Relaxed surfaces of BeAlGaTe4 (I-4)

Miller indices refer to the conventional cell with roughly a = 5.8 Å, c = 11.7 Å. A slab's termination, or an adsorbate's site, needn't be the most stable one. Unless it was free, the lattice is the bulk crystal's, which may come from another functional.

A (100) slab (4 Al, 4 Be, 4 Ga and 16 Te atoms), relaxed in r2SCAN+rVV10:
28
Lattice="5.8362 0 0 0 11.7204 0 0 0 26.2682" pbc="T T F"
Te 1.5 4.48 7.049
Te 4.452 1.296 7.186
Ga 2.939 2.858 8.487
Be 5.474 0.443 9.085
Al 0.393 5.394 9.103
Te 4.344 10.225 9.993
Te 1.368 1.565 10.246
Te 1.643 7.406 10.167
Te 4.27 4.354 10.353
Be 2.933 5.915 11.698
Ga 5.807 8.809 11.682
Al 2.895 11.708 11.654
Te 1.443 4.387 12.97
Te 4.535 1.495 13.08
Te 4.219 7.355 13.188
Te 1.475 10.247 13.298
Be 5.821 0.055 14.57
Ga 2.947 2.949 14.586
Al 0.023 5.848 14.614
Te 4.484 10.214 15.915
Te 1.55 7.425 16.022
Te 1.275 1.546 16.102
Te 4.411 4.364 16.276
Be 3.281 6.303 17.183
Al 2.525 11.254 17.165
Ga 5.815 8.718 17.782
Te 4.302 7.156 19.082
Te 1.418 10.34 19.219

A (102) slab (5 Al, 5 Be, 5 Ga and 20 Te atoms), relaxed in r2SCAN+rVV10 with the first 7 atoms held:
35
Lattice="5.8362 0 0 0 16.5413 0 0 0 22.7685" pbc="T T F"
Te 1.435 0.124 11.265
Be 2.918 2.093 11.404
Te 1.627 4.198 11.408
Al 2.918 10.364 11.404
Te 1.291 12.435 11.442
Ga 2.918 14.499 11.404
Te 1.483 8.157 11.503
Te 1.681 0.013 6.532
Te 1.391 4.212 7.131
Te 1.494 8.143 7.11
Te 1.144 12.413 7.159
Ga 2.604 1.995 7.744
Al 2.49 14.414 7.738
Be 2.548 6.232 7.858
Te 4.294 10.434 9.143
Ga 0.079 8.372 9.22
Be 0.008 12.355 9.284
Te 4.536 14.519 9.324
Al 5.786 4.168 9.381
Te 4.483 1.882 9.484
Te 4.255 6.252 9.487
Te 4.448 6.317 13.315
Be 5.812 8.341 13.44
Te 4.597 10.462 13.443
Ga 0.034 4.023 13.535
Te 4.41 14.35 13.544
Al 0.03 0.039 13.556
Te 4.144 2.068 13.581
Al 2.509 6.248 14.965
Ga 2.633 10.579 15.107
Be 2.539 14.532 15.059
Te 1.235 8.411 15.628
Te 1.416 4.135 15.747
Te 1.402 16.47 15.687
Te 1.645 12.604 16.112

A (102) slab (8 Al, 8 Be, 8 Ga and 32 Te atoms), relaxed in r2SCAN+rVV10 with the first 21 atoms held:
56
Lattice="5.8362 0 0 0 16.5413 0 0 0 28.9714" pbc="T T F"
Be 2.918 2.093 11.404
Te 1.627 4.198 11.408
Al 2.918 10.364 11.404
Te 1.291 12.435 11.442
Ga 2.918 14.499 11.404
Te 1.483 8.157 11.503
Te 4.353 6.335 13.333
Al 0 0.034 13.472
Te 4.209 2.105 13.509
Ga 0 4.169 13.472
Be 0 8.305 13.472
Te 4.545 10.409 13.475
Te 4.401 14.369 13.571
Te 1.435 12.547 15.401
Te 1.627 0.08 15.543
Al 2.918 6.245 15.54
Ga 2.918 10.381 15.54
Be 2.918 14.516 15.54
Te 1.483 4.039 15.639
Te 1.291 8.317 15.577
Te 4.353 2.217 17.468
Te 1.697 0.022 6.517
Te 1.386 4.238 7.13
Te 1.496 8.16 7.109
Te 1.141 12.439 7.153
Ga 2.602 2.021 7.716
Al 2.502 14.429 7.732
Be 2.556 6.256 7.86
Ga 0.103 8.389 9.24
Te 4.308 10.452 9.152
Be 0.022 12.366 9.287
Te 4.542 14.534 9.337
Al 5.781 4.189 9.38
Te 4.468 1.903 9.466
Te 4.26 6.273 9.491
Te 1.438 0.129 11.252
Ga 0.021 0.081 17.622
Te 4.536 6.259 17.621
Al 5.828 12.506 17.57
Be 0.019 4.159 17.653
Te 4.393 10.301 17.726
Te 4.209 14.554 17.655
Te 1.524 8.409 19.473
Te 1.649 12.564 19.637
Ga 2.96 6.115 19.73
Be 2.858 10.444 19.656
Al 2.988 2.129 19.77
Te 1.25 4.148 19.809
Te 1.511 16.443 19.754
Al 5.428 8.339 21.139
Be 5.475 0.084 21.273
Ga 5.531 12.674 21.311
Te 4.142 10.498 21.817
Te 4.335 2.011 21.919
Te 4.325 6.247 21.955
Te 4.563 14.703 22.323
